Relaxed surfaces of ZrPd2P2 (P-3m1)

Miller indices refer to the conventional cell with roughly a = 3.9 Å, c = 6.3 Å. A slab's termination, or an adsorbate's site, needn't be the most stable one. Unless it was free, the lattice is the bulk crystal's, which may come from another functional.

A (0001) slab (4 P, 4 Pd and 2 Zr atoms), relaxed in RPBE:
10
Lattice="3.9627 0 0 -1.9814 3.4318 0 0 0 25.736" pbc="T T F"
Pd 0 2.288 7.667
P 1.981 1.144 8.195
Zr 0 0 9.674
P 0 2.288 11.248
Pd 1.981 1.144 11.97
Pd 0 2.288 13.766
P 1.981 1.144 14.488
Zr 0 0 16.062
P 0 2.288 17.541
Pd 1.981 1.144 18.069

A (0001) slab with OH added as an adsorbate (1 H, 1 O, 12 P, 12 Pd and 6 Zr atoms), relaxed in RPBE with the first 21 atoms held:
32
Lattice="0 6.8637 0 -5.9441 3.4318 0 0 0 25.736" pbc="T T F"
Pd -3.963 2.288 6.417
Pd 0 2.288 6.417
Pd -1.981 5.72 6.417
P -1.981 1.144 6.945
P -3.963 4.576 6.945
P 0 4.576 6.945
Zr 0 0 8.424
Zr -1.981 3.432 8.424
Zr -3.963 6.864 8.424
P -3.963 2.288 9.998
P 0 2.288 9.998
P -1.981 5.72 9.998
Pd -1.981 1.144 10.72
Pd -3.963 4.576 10.72
Pd 0 4.576 10.72
Pd -3.963 2.288 12.516
Pd 0 2.288 12.516
Pd -1.981 5.72 12.516
P -1.981 1.144 13.238
P -3.963 4.576 13.238
P 0 4.576 13.238
Zr -0.001 6.804 14.543
Zr -2.08 3.533 14.781
Zr -3.862 6.966 14.782
P -3.755 2.258 16.366
P -2.185 5.688 16.364
Pd -1.554 1.16 16.691
Pd -4.389 4.592 16.689
Pd -5.942 8.324 16.735
P -5.943 6.13 17.405
O -5.941 6.047 19.084
H -5.941 6.946 19.46

A (0001) slab (12 P, 12 Pd and 6 Zr atoms), relaxed in RPBE with the first 21 atoms held:
30
Lattice="0 6.8637 0 -5.9441 3.4318 0 0 0 25.736" pbc="T T F"
Pd -3.963 2.288 6.417
Pd 0 2.288 6.417
Pd -1.981 5.72 6.417
P -1.981 1.144 6.945
P -3.963 4.576 6.945
P 0 4.576 6.945
Zr 0 0 8.424
Zr -1.981 3.432 8.424
Zr -3.963 6.864 8.424
P -3.963 2.288 9.998
P 0 2.288 9.998
P -1.981 5.72 9.998
Pd -1.981 1.144 10.72
Pd -3.963 4.576 10.72
Pd 0 4.576 10.72
Pd -3.963 2.288 12.516
Pd 0 2.288 12.516
Pd -1.981 5.72 12.516
P -1.981 1.144 13.238
P -3.963 4.576 13.238
P 0 4.576 13.238
Zr 0 0.001 14.81
Zr -1.981 3.432 14.808
Zr -3.963 6.864 14.808
P -3.964 2.289 16.294
P 0 2.287 16.294
P -1.98 5.721 16.294
Pd -1.983 1.146 16.817
Pd -3.961 4.578 16.817
Pd 0 4.574 16.817
